Relaxed structures from a DFT study of Al on Hf's site in a stack of amorphous HfO2 between Ru(0001) electrodes

They can include metastable forms and reference structures, such as a clean host or a free molecule. Learned potentials proposed many of the starting structures, and made any amorphous part.

A periodic cell (AlHf42O86Ru75), relaxed in r2SCAN:
204
Lattice="9.7515 0 0 0.3751 9.7442 0 0.8912 0.2495 27.3937" pbc="T T T"
Ru 9.484 0.325 0.03
Ru 7.588 2.283 0.037
Ru 3.017 3.482 -0.002
Ru 5.765 4.171 0.004
Ru 1.961 8.131 0.006
Ru 2.318 0.968 0.052
Ru 0.423 2.831 0.122
Ru 8.324 4.797 0.065
Ru 3.847 0.488 2.044
Ru 6.46 1.138 2.019
Ru 4.592 3.101 2.026
Ru 2.718 5.073 1.986
Ru 5.331 5.721 1.998
Ru 7.959 6.347 2.032
Ru 0.843 6.984 2.018
Ru 3.481 7.643 2.003
Ru 6.102 8.3 1.994
Ru 8.706 8.933 2.042
Ru 9.091 1.783 2.121
Ru 1.965 2.443 2.149
Ru 7.218 3.732 2.116
Ru 9.853 4.406 2.117
Ru 1.598 9.589 2.054
Ru 9.457 0.261 4.216
Ru 2.358 0.913 4.206
Ru 4.98 1.568 4.177
Ru 7.588 2.202 4.207
Ru 0.463 2.876 4.215
Ru 3.095 3.574 4.175
Ru 5.707 4.217 4.158
Ru 8.35 4.845 4.198
Ru 1.246 5.5 4.193
Ru 3.849 6.134 4.175
Ru 6.465 6.787 4.18
Ru 9.103 7.435 4.195
Ru 1.973 8.071 4.2
Ru 4.605 8.727 4.185
Ru 7.214 9.37 4.187
Ru 3.838 0.471 6.342
Ru 1.978 2.439 6.296
Ru 4.599 3.104 6.271
Ru 7.193 3.731 6.294
Ru 9.843 4.399 6.321
Ru 2.721 5.058 6.332
Ru 7.975 6.323 6.327
Ru 3.473 7.644 6.327
Ru 1.577 9.588 6.348
Ru 6.468 1.136 6.35
Ru 9.091 1.781 6.353
Ru 5.348 5.697 6.351
Ru 0.839 6.999 6.363
Ru 6.072 8.291 6.354
Ru 8.698 8.937 6.377
Ru 3.146 3.535 8.291
Ru 2.334 0.938 8.437
Ru 4.977 1.655 8.36
Ru 7.526 2.256 8.372
Ru 0.554 2.864 8.351
Ru 5.701 4.163 8.356
Ru 8.349 4.728 8.357
Ru 1.224 5.474 8.445
Ru 6.523 6.792 8.418
Ru 9.071 7.377 8.397
Ru 1.981 8.11 8.376
Ru 4.54 8.73 8.426
Ru 7.123 9.435 8.434
Ru 9.439 0.208 8.485
Ru 3.843 6.108 8.494
O 1.626 2.085 10.105
O 8.757 3.522 10.225
O 7.628 7.059 10.307
O 6.471 0.259 10.506
O 1.246 5.284 10.59
O 3.715 5.886 10.731
O 9.201 0.17 10.752
Hf 2.123 7.259 10.948
Hf 8.893 5.499 11.009
Hf 2.768 3.763 11.105
Hf 5.679 6.257 11.117
Hf 4.503 0.212 11.204
Hf 9.658 2.052 11.242
O 4.107 2.17 11.514
Hf 8.121 8.714 11.527
O 6.994 4.869 11.631
O 9.904 7.355 11.642
O 3.003 9.014 11.717
O 5.842 8.142 11.838
O 1.226 3.197 12.254
O 3.522 4.238 12.885
O 9.216 4.873 12.958
O 2.244 6.861 13.037
O 7.968 7.023 13.105
O 9.119 1.792 13.247
O 5.342 6.056 13.175
O 4.532 0.34 13.288
O 7.654 9.459 13.377
Hf 4.395 2.488 13.7
O 6.274 3.079 13.689
Hf 7.246 4.779 13.749
Hf 10.043 6.642 13.77
Hf 2.845 9.341 13.775
O 2.303 1.59 13.858
Hf 6.188 7.936 13.921
Hf 0.789 2.977 14.29
Hf 3.56 5.866 14.295
O 0.83 8.682 14.349
O 4.207 7.97 14.548
O 1.48 4.987 14.594
Hf 8.361 0.674 14.822
O 8.641 3.879 15.248
O 4.236 4.226 15.246
O 6.742 6.193 15.182
O 4.479 1.663 15.636
O 9.991 1.435 15.732
O 9.526 6.628 15.789
O 6.41 8.713 15.83
O 2.696 9.639 15.97
O 2.595 6.78 16.102
O 1.927 3.045 16.236
O 7.406 1.63 16.27
O 8.847 8.964 16.418
Hf 1.077 8.294 16.513
Hf 4.743 9.594 16.554
Hf 1.36 5.069 16.686
Hf 7.531 7.146 16.768
Hf 4.074 3.215 16.946
Al 1.607 1.332 16.966
Hf 8 3.493 17.146
O 5.917 3.674 17.707
O 5.339 6.59 17.684
O 3.095 4.808 17.801
O 9.811 4.215 17.916
O 7.773 5.474 17.895
Hf 7.611 0.392 17.985
O 5.618 0.674 18.012
O 3.155 1.616 17.992
O 1.079 6.781 18.017
O 1.083 9.763 18.05
O 3.926 8.793 18.179
Hf 3.345 6.857 18.356
O 7.526 8.208 18.506
O 8.192 2.199 18.696
Hf 5.989 5.262 19.036
Hf 4.344 0.769 19.633
Hf 9.584 5.583 19.611
O 4.253 6.009 20.049
O 2.449 7.64 20.017
O 8.686 9.824 20.064
O 7.37 6.222 20.245
Hf 1.051 9.125 20.172
O 1.538 4.934 20.26
O 9.542 7.515 20.377
O 5.526 8.72 20.397
O 10.344 1.574 20.639
O 8.617 4.088 20.578
O 6.111 1.388 20.673
O 5.786 4.083 20.688
Hf 7.501 8.203 20.654
Hf 8.369 2.095 20.819
O 3.598 2.532 20.812
O 3.196 9.771 20.788
Hf 3.105 4.579 21.32
Hf 4.006 7.772 21.384
Hf 7.161 5.081 21.996
Hf 2.017 1.444 22.091
Hf 5.331 2.482 22.171
O 5.831 6.781 22.2
O 1.22 9.221 22.254
O 2.87 6.296 22.439
O 7.309 3.074 22.497
O 8.924 5.861 22.643
O 1.936 3.458 22.692
O 7.67 8.556 22.738
O 8.777 1.247 22.811
O 4.615 4.236 22.945
O 3.997 1.195 22.962
O 4.101 8.377 23.365
Hf 9.396 9.097 23.568
O 6.912 5.305 24.121
Hf 6.131 7.455 24.097
O 1.732 1.292 24.169
Hf 2.613 6.973 24.313
Hf 7.95 2.217 24.389
O 5.949 2.362 24.445
O 10.339 7.496 24.413
O 9.324 3.682 24.531
Hf 9.098 5.816 24.566
Hf 3.62 0.311 24.725
Hf 1.608 3.268 24.698
Hf 5.244 4.291 24.883
O 4.548 6.309 25.048
O 1.653 5.333 25.066
O 8.432 0.404 25.222
O 7.836 7.349 25.236
O 3.529 3.349 25.349
O 5.701 9.104 25.258
O 2.726 8.652 25.42
Ru 5.887 1.881 27.345
Ru 2.028 5.662 27.314
Ru 4.719 6.35 27.279
Ru 7.432 7.03 27.292
Ru 5.518 9.015 27.326
Ru 8.17 9.687 27.308
Ru 9.995 7.651 27.383

A periodic cell (AlHf42O86Ru75), relaxed in r2SCAN:
204
Lattice="9.7515 0 0 0.3751 9.7442 0 0.8912 0.2495 27.3937" pbc="T T T"
Ru 9.448 0.294 0.024
Ru 7.545 2.252 0.037
Ru 5.726 4.142 0.004
Ru 1.927 8.105 0.009
Ru 2.282 0.939 0.061
Ru 0.383 2.802 0.119
Ru 8.287 4.764 0.059
Ru 3.813 0.454 2.045
Ru 6.421 1.106 2.019
Ru 4.553 3.071 2.024
Ru 2.683 5.04 1.982
Ru 5.295 5.689 2
Ru 7.922 6.316 2.026
Ru 0.805 6.951 2.013
Ru 3.445 7.611 2.005
Ru 6.062 8.267 1.995
Ru 8.666 8.899 2.034
Ru 9.05 1.751 2.117
Ru 1.928 2.414 2.141
Ru 7.179 3.701 2.11
Ru 9.813 4.376 2.112
Ru 1.557 9.555 2.055
Ru 9.415 0.224 4.199
Ru 2.322 0.875 4.189
Ru 4.943 1.538 4.174
Ru 7.546 2.17 4.199
Ru 0.422 2.846 4.197
Ru 3.061 3.541 4.175
Ru 5.666 4.18 4.16
Ru 8.309 4.812 4.193
Ru 1.215 5.466 4.181
Ru 3.811 6.095 4.178
Ru 6.431 6.753 4.179
Ru 9.065 7.403 4.187
Ru 1.938 8.033 4.194
Ru 4.569 8.693 4.186
Ru 7.177 9.335 4.182
Ru 3.796 0.435 6.336
Ru 6.432 1.096 6.349
Ru 9.048 1.742 6.329
Ru 1.936 2.39 6.251
Ru 4.561 3.082 6.298
Ru 7.152 3.696 6.295
Ru 9.807 4.376 6.3
Ru 7.939 6.294 6.32
Ru 0.802 6.963 6.346
Ru 3.442 7.602 6.325
Ru 1.543 9.55 6.332
Ru 2.697 5.015 6.356
Ru 5.322 5.663 6.36
Ru 6.043 8.256 6.353
Ru 8.669 8.905 6.369
Ru 0.484 2.849 8.281
Ru 3.072 3.446 8.327
Ru 2.319 0.85 8.402
Ru 4.962 1.605 8.356
Ru 7.492 2.211 8.356
Ru 5.681 4.124 8.362
Ru 8.324 4.69 8.356
Ru 1.203 5.461 8.426
Ru 6.502 6.757 8.426
Ru 9.036 7.354 8.397
Ru 1.948 8.077 8.357
Ru 4.518 8.697 8.432
Ru 7.11 9.397 8.438
Ru 9.426 0.182 8.49
Ru 3.835 6.074 8.476
O 1.864 2.348 9.867
O 8.829 3.551 10.208
O 7.698 7.095 10.321
O 6.546 0.24 10.524
O 1.305 5.292 10.553
O 3.799 5.901 10.719
O 9.286 0.198 10.761
Hf 2.186 7.279 10.933
Hf 8.959 5.517 10.982
Hf 9.856 2.091 11.074
Hf 2.937 3.87 11.101
Hf 5.759 6.298 11.13
Hf 4.578 0.204 11.194
O 4.181 2.166 11.489
O 7.052 4.875 11.637
O 9.973 7.371 11.624
Hf 8.213 8.753 11.588
O 3.04 9.019 11.745
O 5.914 8.163 11.88
O 1.395 3.199 12.173
O 3.714 4.221 12.883
O 2.333 6.656 12.918
O 9.155 2.009 12.992
O 9.248 4.874 12.954
O 8.038 7.091 13.114
O 5.455 6.046 13.2
O 4.62 0.352 13.289
O 7.723 9.588 13.446
Hf 4.44 2.457 13.704
Hf 7.296 4.828 13.733
Hf 10.158 6.605 13.733
O 2.419 1.629 13.841
O 6.475 2.876 13.752
Hf 2.907 9.344 13.803
Hf 6.26 7.988 13.962
Hf 0.887 2.947 14.201
Hf 3.629 5.857 14.304
O 1.062 8.504 14.307
O 4.22 7.92 14.424
Hf 7.926 1.48 14.519
O 1.578 4.911 14.561
O 8.51 3.724 15.191
O 4.336 4.194 15.243
O 6.851 6.226 15.184
O 9.852 1.406 15.465
O 4.516 1.677 15.63
O 9.677 6.509 15.708
O 6.264 8.724 15.885
O 2.673 9.662 15.974
O 2.678 6.737 16.109
O 1.869 3.002 16.212
O 7.363 1.656 16.412
Hf 0.952 8.279 16.422
Hf 1.366 5.082 16.643
O 8.746 8.735 16.591
Hf 4.693 9.687 16.68
Al 1.487 1.326 16.877
Hf 7.293 7.181 16.912
Hf 4.066 3.209 16.966
Hf 7.963 3.509 17.223
O 5.337 6.595 17.689
O 5.884 3.692 17.767
O 3.092 4.784 17.802
O 3.141 1.587 17.95
O 9.789 4.241 17.873
Hf 7.663 0.365 18.011
O 7.743 5.493 17.964
O 1.091 6.792 17.978
O 10.695 9.85 17.981
O 5.608 0.737 18.085
Hf 3.276 6.868 18.345
O 3.907 8.781 18.256
O 7.319 8.289 18.621
O 8.175 2.228 18.747
Hf 5.934 5.262 19.106
Hf 9.549 5.604 19.586
Hf 4.336 0.804 19.691
O 2.383 7.646 20.021
O 4.204 6.031 20.053
O 8.666 9.842 20.106
O 1.505 4.948 20.238
Hf 1.011 9.156 20.163
O 7.321 6.245 20.279
O 9.492 7.534 20.317
O 5.474 8.783 20.508
O 8.598 4.125 20.604
O 6.104 1.422 20.731
O 10.307 1.596 20.654
O 5.759 4.101 20.739
Hf 7.447 8.228 20.694
Hf 8.33 2.123 20.849
O 3.573 2.554 20.824
O 3.129 9.792 20.782
Hf 3.042 4.592 21.339
Hf 3.936 7.791 21.388
Hf 7.158 5.111 22.027
Hf 1.971 1.457 22.099
Hf 5.302 2.513 22.215
O 5.791 6.792 22.219
O 1.159 9.213 22.246
O 7.289 3.108 22.528
O 2.809 6.312 22.451
O 1.879 3.47 22.694
O 8.897 5.929 22.677
O 8.751 1.269 22.842
O 7.624 8.585 22.787
O 3.955 1.209 22.961
O 4.548 4.257 22.97
O 4.044 8.392 23.373
Hf 9.363 9.115 23.59
O 6.874 5.317 24.141
Hf 6.094 7.476 24.104
O 1.686 1.297 24.17
Hf 2.575 6.993 24.33
Hf 7.912 2.24 24.413
O 5.906 2.377 24.443
O 9.285 3.707 24.54
O 10.3 7.531 24.492
Hf 9.065 5.838 24.603
Hf 3.584 0.334 24.729
Hf 1.565 3.275 24.711
Hf 5.195 4.315 24.895
O 1.62 5.34 25.067
O 4.503 6.325 25.059
O 8.4 0.424 25.247
O 3.492 3.336 25.344
O 7.787 7.356 25.261
O 5.66 9.121 25.264
O 2.698 8.672 25.435
Ru 5.844 1.855 27.345
Ru 1.993 5.634 27.308
Ru 4.682 6.33 27.28
Ru 7.389 7.004 27.299
Ru 5.478 8.989 27.331
Ru 8.127 9.656 27.308
Ru 3.866 3.699 27.39
Ru 9.959 7.624 27.368

A periodic cell (AlHf42O86Ru75), relaxed in r2SCAN:
204
Lattice="9.7515 0 0 0.3751 9.7442 0 0.8912 0.2495 27.3937" pbc="T T T"
Ru 9.442 0.319 0.007
Ru 7.547 2.28 0.041
Ru 2.977 3.476 0
Ru 5.734 4.171 0.013
Ru 1.937 8.133 -0.002
Ru 2.285 0.965 0.052
Ru 0.389 2.829 0.118
Ru 8.291 4.784 0.066
Ru 3.813 0.482 2.032
Ru 6.42 1.132 2.011
Ru 4.554 3.095 2.022
Ru 2.682 5.067 1.979
Ru 5.292 5.714 2.002
Ru 7.926 6.343 2.02
Ru 0.807 6.978 1.998
Ru 3.443 7.638 1.999
Ru 6.061 8.292 1.998
Ru 8.669 8.924 2.018
Ru 1.553 9.581 2.04
Ru 9.05 1.776 2.112
Ru 1.925 2.439 2.13
Ru 7.177 3.727 2.115
Ru 9.813 4.402 2.109
Ru 9.411 0.248 4.184
Ru 2.32 0.899 4.174
Ru 4.938 1.563 4.163
Ru 7.54 2.196 4.191
Ru 0.418 2.872 4.187
Ru 3.057 3.566 4.167
Ru 5.66 4.206 4.155
Ru 8.304 4.842 4.186
Ru 1.213 5.496 4.17
Ru 3.806 6.122 4.17
Ru 6.427 6.779 4.171
Ru 9.064 7.429 4.171
Ru 1.933 8.06 4.18
Ru 4.564 8.72 4.176
Ru 7.174 9.361 4.17
Ru 1.931 2.412 6.234
Ru 3.787 0.461 6.321
Ru 6.426 1.123 6.335
Ru 9.036 1.766 6.311
Ru 4.555 3.106 6.286
Ru 7.143 3.725 6.281
Ru 9.799 4.407 6.281
Ru 2.688 5.041 6.343
Ru 5.312 5.689 6.348
Ru 7.929 6.326 6.303
Ru 0.793 6.988 6.336
Ru 3.434 7.626 6.313
Ru 6.034 8.283 6.341
Ru 1.535 9.578 6.315
Ru 8.658 8.93 6.35
Ru 4.954 1.63 8.342
Ru 7.479 2.243 8.342
Ru 0.47 2.877 8.252
Ru 3.064 3.467 8.307
Ru 8.316 4.718 8.336
Ru 1.936 8.103 8.339
Ru 2.31 0.864 8.391
Ru 5.665 4.147 8.351
Ru 1.185 5.481 8.417
Ru 6.489 6.786 8.411
Ru 9.035 7.375 8.377
Ru 4.506 8.717 8.413
Ru 7.096 9.421 8.421
Ru 9.406 0.193 8.471
Ru 3.817 6.098 8.469
O 1.822 2.348 9.816
O 8.757 3.597 10.143
O 7.618 7.106 10.316
O 6.484 0.253 10.518
O 1.249 5.294 10.577
O 9.232 0.146 10.735
O 3.73 5.901 10.729
Hf 2.105 7.269 10.887
Hf 9.719 2.058 10.958
Hf 2.865 3.865 11.042
Hf 8.89 5.541 10.966
Hf 5.692 6.308 11.11
Hf 4.518 0.22 11.186
O 4.097 2.186 11.504
O 7.001 4.88 11.612
O 9.902 7.371 11.605
Hf 8.129 8.752 11.569
O 2.992 9.04 11.639
O 5.834 8.164 11.888
O 1.282 3.125 12.066
O 8.849 2.146 12.8
O 3.499 4.222 12.886
O 9.184 4.875 12.958
O 2.28 6.893 12.967
O 7.99 7.096 13.093
O 5.386 5.984 13.158
O 4.451 0.352 13.276
O 7.611 9.583 13.423
Hf 4.269 2.457 13.696
O 6.309 2.851 13.749
Hf 7.152 4.797 13.709
Hf 2.856 9.103 13.693
Hf 10.053 6.709 13.774
O 2.206 1.593 13.917
Hf 10.283 3.218 13.927
Hf 6.22 7.952 13.986
Hf 3.553 5.828 14.301
O 4.201 7.828 14.381
O 0.941 8.556 14.355
Hf 7.772 1.487 14.467
O 1.472 4.999 14.479
O 8.396 3.74 15.127
O 6.808 6.219 15.146
O 9.735 1.551 15.168
O 4.375 4.219 15.203
O 4.325 1.671 15.615
Al 1.669 1.445 15.65
O 9.611 6.489 15.76
O 6.168 8.675 15.891
O 2.63 9.59 15.939
O 1.927 3.084 16.121
O 2.626 6.691 16.084
O 7.389 1.595 16.416
O 8.704 8.746 16.416
Hf 0.929 8.244 16.543
Hf 1.325 5.053 16.621
Hf 4.734 9.758 16.831
Hf 7.301 7.159 16.898
Hf 4.061 3.25 16.983
Hf 7.962 3.43 17.25
O 5.896 3.655 17.788
O 9.782 4.183 17.848
O 3.057 4.766 17.793
O 5.365 6.587 17.752
O 7.74 5.433 17.924
Hf 7.876 0.249 18.048
O 1.084 6.691 18.019
O 3.59 1.65 18.123
O 3.724 8.698 18.112
O 5.786 0.464 18.206
O 10.403 9.474 18.182
Hf 3.282 6.8 18.375
O 7.609 8.129 18.639
O 8.195 2.174 18.789
Hf 5.99 5.226 19.132
Hf 9.578 5.585 19.574
Hf 4.506 0.857 19.79
O 4.249 5.974 20.082
O 2.447 7.617 20.063
O 1.542 4.932 20.23
Hf 1.041 9.088 20.214
O 8.674 9.795 20.247
O 7.429 6.166 20.272
O 5.564 8.716 20.439
O 9.569 7.462 20.452
O 10.361 1.516 20.694
O 8.705 4.081 20.66
Hf 7.51 8.15 20.749
O 6.185 1.443 20.834
O 5.87 4.083 20.784
O 3.26 9.781 20.814
Hf 8.383 2.083 20.897
O 3.64 2.583 20.908
Hf 3.049 4.594 21.364
Hf 4.02 7.785 21.383
Hf 7.277 5.082 22.044
Hf 2.045 1.43 22.113
O 5.925 6.805 22.182
Hf 5.355 2.556 22.292
O 1.279 9.175 22.355
O 2.859 6.326 22.465
O 7.36 3.099 22.595
O 1.888 3.46 22.703
O 8.986 5.93 22.744
O 7.694 8.577 22.843
O 8.834 1.269 22.906
O 4.038 1.203 22.988
O 4.58 4.289 23.006
O 4.157 8.379 23.375
Hf 9.442 9.114 23.626
Hf 6.151 7.485 24.089
O 1.776 1.31 24.199
O 6.915 5.335 24.151
Hf 2.607 7.009 24.327
Hf 7.963 2.236 24.465
O 5.95 2.4 24.506
O 9.327 3.707 24.606
O 10.32 7.551 24.643
Hf 3.66 0.332 24.739
Hf 1.615 3.282 24.705
Hf 9.098 5.841 24.666
Hf 5.237 4.355 24.924
O 1.666 5.354 25.072
O 4.53 6.348 25.072
O 8.477 0.421 25.299
O 7.799 7.354 25.307
O 5.734 9.128 25.281
O 3.531 3.373 25.36
O 2.76 8.684 25.422
Ru 5.847 1.884 27.328
Ru 2 5.65 27.301
Ru 4.688 6.359 27.281
Ru 7.391 7.026 27.313
Ru 9.973 7.651 27.339
Ru 5.491 9.008 27.332
Ru 8.129 9.676 27.31

A periodic cell (Hf43O86Ru75), relaxed in r2SCAN:
204
Lattice="9.7515 0 0 0.3751 9.7442 0 0.8912 0.2495 27.3937" pbc="T T T"
Ru 9.449 0.308 0.026
Ru 7.547 2.266 0.034
Ru 5.73 4.152 0
Ru 1.924 8.115 0.007
Ru 2.298 0.947 0.055
Ru 0.383 2.816 0.125
Ru 8.289 4.785 0.059
Ru 3.817 0.468 2.042
Ru 6.424 1.126 2.021
Ru 4.556 3.085 2.022
Ru 2.686 5.054 1.982
Ru 5.299 5.704 1.999
Ru 7.923 6.329 2.031
Ru 0.81 6.966 2.018
Ru 3.448 7.625 2.003
Ru 6.067 8.28 1.996
Ru 8.672 8.917 2.042
Ru 9.051 1.764 2.122
Ru 1.933 2.426 2.138
Ru 7.185 3.715 2.118
Ru 9.816 4.393 2.114
Ru 1.563 9.571 2.057
Ru 9.422 0.242 4.201
Ru 2.329 0.889 4.188
Ru 4.945 1.556 4.174
Ru 7.549 2.191 4.2
Ru 0.426 2.866 4.195
Ru 3.067 3.559 4.175
Ru 5.671 4.197 4.16
Ru 8.313 4.83 4.196
Ru 1.22 5.483 4.183
Ru 3.814 6.113 4.179
Ru 6.433 6.771 4.181
Ru 9.07 7.42 4.191
Ru 1.942 8.052 4.197
Ru 4.574 8.709 4.187
Ru 7.181 9.353 4.184
Ru 1.945 2.407 6.242
Ru 3.801 0.453 6.336
Ru 6.436 1.117 6.347
Ru 9.051 1.761 6.326
Ru 4.568 3.102 6.3
Ru 7.158 3.719 6.298
Ru 9.812 4.399 6.303
Ru 7.945 6.312 6.32
Ru 3.446 7.622 6.331
Ru 1.548 9.57 6.332
Ru 2.699 5.035 6.358
Ru 5.326 5.685 6.364
Ru 0.807 6.981 6.355
Ru 6.046 8.277 6.355
Ru 8.675 8.923 6.37
Ru 0.504 2.868 8.264
Ru 3.08 3.465 8.328
Ru 2.327 0.876 8.403
Ru 4.967 1.626 8.355
Ru 7.49 2.234 8.356
Ru 5.684 4.147 8.366
Ru 8.331 4.703 8.368
Ru 1.201 5.483 8.434
Ru 6.499 6.776 8.425
Ru 9.039 7.377 8.404
Ru 1.95 8.1 8.367
Ru 4.529 8.707 8.446
Ru 7.117 9.422 8.435
Ru 9.429 0.203 8.489
Ru 3.835 6.097 8.483
O 1.865 2.374 9.868
O 8.761 3.589 10.249
O 7.714 7.138 10.336
O 6.544 0.304 10.525
O 1.287 5.342 10.585
O 9.283 0.198 10.761
O 3.763 5.931 10.77
Hf 2.158 7.31 10.929
Hf 9.829 2.103 11.011
Hf 8.928 5.533 10.99
Hf 2.928 3.909 11.083
Hf 5.719 6.392 11.093
Hf 4.566 0.239 11.171
O 4.155 2.21 11.522
O 6.979 4.969 11.648
Hf 8.188 8.797 11.587
O 9.958 7.39 11.688
O 3.044 9.053 11.724
O 5.925 8.231 11.883
O 1.336 3.267 12.102
O 9.158 2.027 12.958
O 3.574 4.239 12.959
O 9.166 4.93 12.99
O 2.361 6.882 13.039
O 5.36 6.171 13.201
O 8.008 7.179 13.185
O 4.593 0.346 13.295
O 7.686 9.664 13.436
O 6.392 2.881 13.628
O 2.344 1.565 13.717
Hf 4.378 2.439 13.684
Hf 7.185 4.881 13.736
Hf 10.101 6.669 13.757
Hf 2.844 9.281 13.781
Hf 6.258 8.069 13.994
Hf 0.941 2.978 14.081
Hf 3.635 5.896 14.344
Hf 7.84 1.603 14.433
O 0.981 8.544 14.42
O 1.494 5.006 14.54
O 4.232 8.052 14.678
O 8.259 3.765 15.169
O 4.52 4.278 15.225
O 6.782 6.264 15.194
O 9.786 1.629 15.45
O 4.495 1.644 15.621
O 9.556 6.503 15.774
O 2.148 3.094 15.922
O 6.401 8.701 15.957
O 2.572 9.771 15.977
O 2.591 6.728 16.147
O 7.323 1.567 16.368
Hf 1.063 8.276 16.506
Hf 1.323 5.036 16.621
O 8.861 8.759 16.618
Hf 4.652 9.552 16.561
Hf 7.61 7.102 16.815
Hf 4.155 3.234 16.891
Hf 1.267 1.664 17.138
Hf 7.945 3.377 17.189
O 9.992 3.549 17.571
O 3.033 4.719 17.742
O 5.302 6.462 17.721
O 5.935 3.648 17.782
Hf 7.524 0.261 17.998
O 7.978 5.37 17.964
O 5.51 0.606 18.053
O 3.143 1.74 18.058
O 0.97 6.575 18.051
O 3.742 8.679 18.064
O 10.7 9.705 18.125
Hf 3.315 6.743 18.373
O 7.402 8.109 18.59
O 8.134 2.077 18.724
Hf 6.032 5.236 19.101
Hf 4.329 0.832 19.706
Hf 9.567 5.675 19.739
O 2.396 7.602 20.014
O 4.243 5.953 20.081
O 8.62 9.766 20.117
O 1.521 4.874 20.224
Hf 1.013 9.111 20.237
O 7.388 6.2 20.295
O 5.448 8.731 20.394
O 8.614 4.044 20.53
O 9.511 7.51 20.516
O 10.32 1.55 20.62
O 6.07 1.373 20.729
O 5.823 4.036 20.697
Hf 7.392 8.186 20.726
Hf 8.334 2.069 20.835
O 3.147 9.772 20.775
O 3.583 2.54 20.856
Hf 3.045 4.553 21.368
Hf 3.953 7.757 21.388
Hf 7.14 5.055 22.029
Hf 1.976 1.437 22.129
Hf 5.31 2.484 22.243
O 5.847 6.824 22.172
O 1.221 9.23 22.29
O 2.824 6.285 22.443
O 7.308 3.056 22.517
O 8.931 5.787 22.617
O 1.898 3.444 22.719
O 8.787 1.245 22.828
O 7.63 8.578 22.786
O 4.641 4.268 22.935
O 3.952 1.185 22.98
O 4.067 8.36 23.359
Hf 9.371 9.097 23.601
O 6.903 5.332 24.118
Hf 6.123 7.467 24.105
O 1.702 1.286 24.197
Hf 2.599 6.954 24.329
Hf 7.936 2.212 24.416
O 5.926 2.364 24.437
O 10.325 7.474 24.359
O 9.298 3.678 24.535
Hf 9.092 5.808 24.564
Hf 3.577 0.295 24.753
Hf 1.577 3.251 24.77
Hf 5.252 4.308 24.924
O 4.537 6.309 25.047
O 1.605 5.327 25.065
O 8.417 0.395 25.238
O 7.839 7.359 25.228
O 3.516 3.414 25.317
O 5.675 9.101 25.255
O 2.679 8.637 25.417
Ru 5.843 1.863 27.344
Ru 1.994 5.649 27.308
Ru 4.689 6.343 27.28
Ru 7.4 7.015 27.292
Ru 5.485 8.996 27.33
Ru 8.134 9.669 27.316
Ru 3.863 3.711 27.384
Ru 9.957 7.634 27.389
